Relaxed structures: W(110) on TaN-ended Ta2N(−12−11) (ε-Fe2N structure)

The metal film is strained to fit the substrate, and the learned potential PET-MAD placed it. DFT then relaxed the substrate's upper half and the film's two nearest planes, with the rest of the film rigid.

The substrate's slab alone (24 N and 48 Ta atoms), relaxed in r2SCAN+rVV10:
72
Lattice="7.2167 0 0 -2.8489 14.1494 0 0 0 28.2329" pbc="T T F"
N 6.69 0.43 5.5
N 5.266 7.505 5.5
N -0.261 4.167 6.297
Ta -0.525 6.339 6.347
N 1.656 6.509 6.298
N -1.685 11.241 6.297
Ta -1.95 13.413 6.347
N 0.232 13.583 6.298
Ta 2.795 1.505 6.499
Ta 4.869 4.039 6.504
Ta 1.37 8.58 6.499
Ta 3.445 11.113 6.504
Ta -0.062 2.023 6.606
Ta 3.796 6.739 6.606
Ta -1.487 9.098 6.606
Ta 2.372 13.814 6.606
Ta 1.805 4.431 6.736
Ta 0.38 11.505 6.736
N 3.317 3.191 7.622
N 1.892 10.266 7.622
Ta 4.836 1.95 8.574
Ta -0.414 4.303 8.619
Ta 1.492 6.631 8.619
Ta 3.411 9.024 8.574
Ta -1.838 11.378 8.619
Ta 0.067 13.706 8.619
N -0.253 2.177 8.788
N 3.608 6.893 8.788
N -1.678 9.251 8.788
N 2.184 13.968 8.788
Ta 7.17 0.038 8.975
Ta 1.884 2.397 8.974
Ta 3.814 4.754 8.974
Ta 5.746 7.113 8.975
Ta 0.46 9.472 8.974
Ta 2.39 11.829 8.974
N 0.001 5.907 9.959
N -1.424 12.982 9.959
Ta -0.457 2.344 10.932
Ta 1.467 4.707 10.914
Ta 3.403 7.059 10.931
Ta -1.881 9.418 10.932
Ta 0.042 11.781 10.914
Ta 1.978 14.133 10.931
N 1.685 2.59 11.16
N 3.584 4.91 11.16
N 0.261 9.665 11.16
N 2.16 11.985 11.16
Ta 1.853 0.436 11.288
Ta 3.825 2.776 11.315
Ta 5.729 5.171 11.288
Ta 0.428 7.511 11.288
Ta 2.401 9.85 11.315
Ta 4.305 12.246 11.288
N 5.332 1.541 12.314
N 3.908 8.616 12.314
Ta 6.848 0.3 13.18
Ta 1.475 2.693 13.248
Ta 3.443 5.096 13.248
Ta 5.424 7.375 13.18
Ta 0.051 9.767 13.248
Ta 2.018 12.17 13.248
Ta 3.791 0.716 13.467
Ta 5.837 3.216 13.465
Ta 0.529 5.474 13.455
Ta 2.366 7.79 13.467
Ta 4.413 10.291 13.465
Ta -0.896 12.549 13.455
N 1.712 0.566 13.633
N 5.575 5.284 13.633
N 0.287 7.64 13.633
N 4.15 12.359 13.633

The strained film alone (60 W atoms), relaxed in r2SCAN+rVV10:
60
Lattice="7.2167 0 0 -2.8489 14.1494 0 0 0 28.2329" pbc="T T F"
W 4.986 0.199 15.918
W 0.466 1.142 15.918
W 3.163 2.086 15.918
W 5.86 3.029 15.918
W 1.34 3.972 15.918
W 4.037 4.915 15.918
W -0.483 5.859 15.918
W 2.213 6.802 15.918
W 4.91 7.745 15.918
W 0.39 8.689 15.918
W 3.087 9.632 15.918
W -1.433 10.575 15.918
W 1.264 11.518 15.918
W 3.961 12.462 15.918
W -0.559 13.405 15.918
W 2.73 0.673 18.121
W 5.427 1.616 18.121
W 0.907 2.559 18.121
W 3.603 3.503 18.121
W 6.3 4.446 18.121
W 1.78 5.389 18.121
W 4.477 6.332 18.121
W -0.043 7.276 18.121
W 2.654 8.219 18.121
W 5.351 9.162 18.121
W 0.831 10.106 18.121
W 3.527 11.049 18.121
W -0.993 11.992 18.121
W 1.704 12.935 18.121
W 4.401 13.879 18.121
W 4.991 0.201 20.391
W 0.471 1.144 20.391
W 3.168 2.087 20.391
W 5.865 3.03 20.391
W 1.345 3.974 20.391
W 4.042 4.917 20.391
W -0.478 5.86 20.391
W 2.218 6.804 20.391
W 4.915 7.747 20.391
W 0.395 8.69 20.391
W 3.092 9.633 20.391
W -1.428 10.577 20.391
W 1.269 11.52 20.391
W 3.965 12.463 20.391
W -0.554 13.407 20.391
W 2.731 0.672 22.626
W 5.428 1.615 22.626
W 0.908 2.559 22.626
W 3.605 3.502 22.626
W 6.302 4.445 22.626
W 1.782 5.389 22.626
W 4.478 6.332 22.626
W -0.042 7.275 22.626
W 2.655 8.218 22.626
W 5.352 9.162 22.626
W 0.832 10.105 22.626
W 3.529 11.048 22.626
W -0.991 11.992 22.626
W 1.705 12.935 22.626
W 4.402 13.878 22.626
